Relaxed structures from a DFT study of N on O's site in a stack of amorphous Al2O3 between TiN(001) electrodes with 5.2 more O per nm²

They can include metastable forms and reference structures, such as a clean host or a free molecule. Learned potentials proposed many of the starting structures, and made any amorphous part.

A periodic cell (Al68N66O113Ti65), relaxed in HSE06:
312
Lattice="10.79 0 0 0 10.79 0 0.1492 -0.0123 27.499" pbc="T T T"
N 0.971 0.519 0.144
Ti 2.283 5.003 0.094
N 4.317 5.438 0.136
Ti 10.609 6.814 0.115
Ti 8.071 8.455 0.072
N 5.151 1.295 0.175
N 9.303 2.163 0.156
N 2.663 2.96 0.17
N 6.812 3.804 0.169
N 0.166 4.587 0.158
N 8.469 6.338 0.16
N 5.938 7.919 0.214
N 10.118 8.81 0.202
N 3.485 9.591 0.22
N 7.633 10.431 0.166
N 1.823 7.129 0.267
N 9.704 0.083 2.184
Ti 0.938 0.518 2.247
N 3.074 0.899 2.219
Ti 5.176 1.346 2.231
N 7.215 1.725 2.208
Ti 9.277 2.082 2.244
N 0.582 2.559 2.197
N 4.733 3.372 2.221
Ti 6.751 3.807 2.239
N 8.875 4.223 2.163
Ti 0.168 4.556 2.244
N 2.243 5.031 2.202
N 6.386 5.881 2.166
Ti 8.425 6.328 2.235
N 10.54 6.714 2.209
N 3.892 7.533 2.233
Ti 5.895 7.923 2.249
N 8.042 8.38 2.184
N 1.415 9.219 2.22
N 5.552 10.024 2.224
Ti 2.71 2.949 2.257
Ti 4.345 5.426 2.267
Ti 1.893 7.131 2.283
Ti 10.157 8.885 2.28
Ti 3.447 9.635 2.259
Ti 7.677 10.446 2.256
Ti 9.705 0.095 4.333
N 0.999 0.487 4.334
N 5.144 1.314 4.324
Ti 7.199 1.732 4.346
N 9.298 2.149 4.327
N 2.65 2.973 4.334
N 6.805 3.798 4.332
Ti 8.923 4.233 4.327
N 0.166 4.639 4.327
Ti 2.185 5.073 4.324
N 4.312 5.463 4.349
Ti 6.424 5.865 4.32
N 8.463 6.296 4.325
Ti 10.511 6.668 4.305
N 5.979 7.957 4.334
Ti 8.029 8.372 4.307
N 10.117 8.789 4.348
Ti 1.428 9.174 4.337
N 3.482 9.608 4.338
Ti 5.539 10.053 4.342
N 7.633 10.456 4.34
Ti 3.1 0.857 4.354
Ti 0.591 2.603 4.351
Ti 4.712 3.351 4.368
N 1.818 7.13 4.354
Ti 3.913 7.586 4.372
Ti 0.949 0.469 6.426
Ti 5.178 1.329 6.406
Ti 9.291 2.094 6.418
Ti 2.671 2.983 6.411
Ti 6.78 3.847 6.434
Ti 0.168 4.651 6.404
Ti 8.472 6.369 6.41
N 10.528 6.716 6.437
Ti 1.798 7.126 6.447
Ti 5.972 7.935 6.405
Ti 3.442 9.617 6.407
Ti 7.7 10.406 6.416
N 9.713 0.07 6.474
N 3.07 0.899 6.48
N 7.229 1.722 6.471
N 0.58 2.57 6.484
N 4.73 3.385 6.495
N 8.886 4.231 6.471
N 2.223 5.051 6.481
Ti 4.311 5.457 6.454
N 6.402 5.897 6.476
N 3.896 7.548 6.497
N 8.048 8.38 6.475
Ti 10.137 8.82 6.456
N 1.406 9.203 6.473
N 5.563 10.027 6.451
N 1.036 0.495 8.473
N 5.138 1.315 8.468
N 9.319 2.154 8.456
N 2.656 2.962 8.487
N 6.824 3.809 8.461
N 0.143 4.67 8.548
N 4.316 5.487 8.482
N 8.443 6.336 8.483
N 1.792 7.118 8.464
N 5.996 7.955 8.486
N 10.099 8.8 8.512
N 3.484 9.607 8.478
N 7.648 10.453 8.518
Ti 4.664 3.317 8.643
Ti 8.923 4.202 8.636
Ti 3.065 0.862 8.693
Ti 7.237 1.674 8.668
Ti 0.615 2.573 8.687
Ti 6.476 5.931 8.679
Ti 3.939 7.588 8.66
Ti 5.538 10.034 8.739
Ti 2.163 5.105 8.752
Ti 1.429 9.167 8.8
Ti 9.786 0.097 8.88
Ti 10.418 6.762 8.949
Ti 7.992 8.449 8.862
O 7.192 1.943 10.433
O 4.861 3.616 10.439
O 10.026 0.169 10.536
O 8.659 4.128 10.508
O 2.515 5.161 10.496
O 6.292 5.59 10.468
O 3.933 7.299 10.507
O 1.605 8.971 10.485
O 5.494 9.935 10.502
O 3.128 0.934 10.601
O 0.58 2.628 10.572
O 10.102 6.919 10.642
O 7.88 8.531 10.749
Al 6.765 3.776 10.815
Al 4.416 5.512 10.784
Al 10.01 3.473 11.5
Al 1.97 1.907 11.633
Al 2.667 8.1 11.573
Al 4.366 0.168 11.77
Al 9.229 7.965 11.816
Al 6.838 9.643 11.928
Al 7.351 1.489 12.227
O 2.7 3.366 12.241
Al 1.941 4.992 12.307
O 8.275 10.674 12.327
Al 10.102 0.076 12.392
O 5.997 0.347 12.447
O 9.09 2.27 12.426
O 0.177 4.591 12.424
O 3.603 9.393 12.35
O 6.373 3.105 12.468
O 4.478 5.222 12.525
O 2.002 6.793 12.521
O 10.426 9.086 12.493
O 1.038 0.873 12.681
Al 4.5 3.316 12.771
O 4.046 1.482 13.005
O 6.037 8.575 13.186
O 8.599 7.757 13.467
Al 4.401 8.779 13.815
Al 10.42 8.332 14.125
O 10.029 0.558 14.234
Al 9.319 2.468 14.2
O 8.952 4.254 14.303
Al 10.785 4.663 14.331
O 1.944 4.966 14.279
Al 4.821 5.654 14.342
O 10.716 6.558 14.411
Al 1.956 6.875 14.419
O 3.835 7.197 14.373
O 1.474 8.647 14.366
Al 0.974 1.269 14.496
O 0.217 2.863 14.469
O 4.409 3.88 14.539
O 6.553 6.136 14.507
Al 7.11 7.987 14.508
Al 4.056 1.061 14.751
O 2.583 1.996 14.947
O 3.839 10.067 14.935
O 7.983 1.621 14.968
O 7.406 9.696 15.206
Al 2.78 3.7 15.269
Al 7.826 5.163 15.27
Al 8.818 10.71 15.372
O 9.859 9.052 15.635
Al 2.25 9.531 15.651
O 1.308 0.166 15.899
O 5.303 1.493 15.929
Al 6.814 2.335 15.992
O 1.533 6.889 16.183
O 6.124 8.04 16.188
O 6.974 4.025 16.297
O 10.759 4.73 16.273
O 8.701 6.307 16.326
Al 10.557 6.454 16.256
O 4.391 5.612 16.506
O 2.359 3.729 17.016
Al 7.039 9.454 16.982
Al 5.436 6.803 17.181
O 2.714 8.883 17.235
O 8.613 10.7 17.204
N 10.493 1.993 17.375
Al 0.551 3.585 17.447
Al 9.68 9.127 17.402
Al 0.852 0.657 17.562
O 3.637 0.597 17.765
Al 5.273 1.366 17.837
O 7.047 1.961 17.76
O 10.52 7.418 17.838
Al 1.707 7.466 17.81
Al 3.616 4.744 17.875
Al 8.273 6.664 18.017
O 8.129 8.405 17.979
O 0.318 9.845 18.042
Al 4.11 9.512 18.118
O 5.837 10.24 18.106
O 4.906 3.36 18.172
Al 6.809 3.957 18.205
O 6.676 5.907 18.172
Al 8.91 1.808 18.299
O 8.614 3.7 18.503
O 2.332 5.939 18.478
O 4.684 7.762 18.459
O 1.511 0.664 19.293
O 0.374 3.987 19.286
Al 3.222 0.992 19.461
O 9.167 6.211 19.534
O 1.4 7.922 19.621
O 4.309 5.357 19.722
Al 0.907 9.795 19.744
O 5.062 1.33 19.784
Al 9.495 4.475 19.761
O 3.773 9.964 19.847
Al 10.429 7.463 19.899
O 6.563 3.807 20.003
Al 5.213 7.028 20.034
O 9.174 1.285 20.091
O 3.019 2.733 20.061
Al 4.818 3.234 20.092
Al 2.756 6.3 20.149
O 9.995 9.221 20.215
Al 5.664 10.328 20.23
O 6.201 8.572 20.39
Al 1.522 3.485 20.553
O 3.695 7.522 21.068
Al 8.828 10.376 21.054
O 7.094 0.175 21.227
O 1.884 5.13 21.192
O 6.373 6.303 21.301
O 9.2 3.979 21.433
O 1.673 9.917 21.374
Al 6.503 4.548 21.56
O 10.662 6.847 21.647
Al 3.374 9.236 21.564
Al 9.704 2.133 21.655
O 0.659 2.632 21.847
Al 6.893 7.917 21.849
O 5.099 3.505 21.92
O 4.9 10.094 21.981
O 8.44 8.701 22.108
O 9.903 0.351 22.3
Al 0.953 5.744 22.52
Al 6.027 0.403 22.705
Al 0.689 10.473 22.732
Al 9.742 7.788 22.845
O 7.237 4.672 23.184
Al 9.021 4.365 23.296
O 9.024 2.469 23.386
O 4.708 1.396 23.468
O 0.235 8.872 23.466
O 2.982 9.449 23.458
O 1.642 0.953 23.568
Al 1.242 2.746 23.629
Al 4.459 3.321 23.594
O 2.73 3.651 23.617
O 0.149 4.551 23.616
O 1.999 6.686 23.596
O 6.409 7.748 23.573
O 9.032 6.4 23.71
O 7.322 10.657 23.847
O 4.713 5.261 23.857
Al 3.296 0.368 23.998
Al 6.285 5.973 24.012
Al 1.808 8.351 24.194
Al 8.54 1.107 24.438
Al 3.197 5.735 24.552
Al 6.982 9.062 24.663
O 9.699 0.263 25.498
O 0.68 2.863 25.484
O 4.849 3.295 25.472
Al 0.292 4.734 25.5
Al 8.76 6.418 25.506
O 9.198 4.513 25.616
O 6.922 5.981 25.649
O 3.78 7.182 25.555
O 8.241 8.256 25.647
O 3.27 0.715 25.699
O 7.466 1.808 25.654
O 5.706 9.689 25.678
O 2.09 5.083 25.764
O 10.614 6.533 25.794
O 1.587 9.018 25.764
Ti 9.856 0.095 27.229
Ti 4.882 3.343 27.16
Ti 0.754 2.507 27.292
Ti 3.98 7.488 27.257
Ti 3.238 0.877 27.392
Ti 7.333 1.691 27.356
Ti 5.649 9.961 27.396
Ti 8.98 4.114 27.492
Ti 6.499 5.896 27.49
Ti 1.567 9.229 27.457
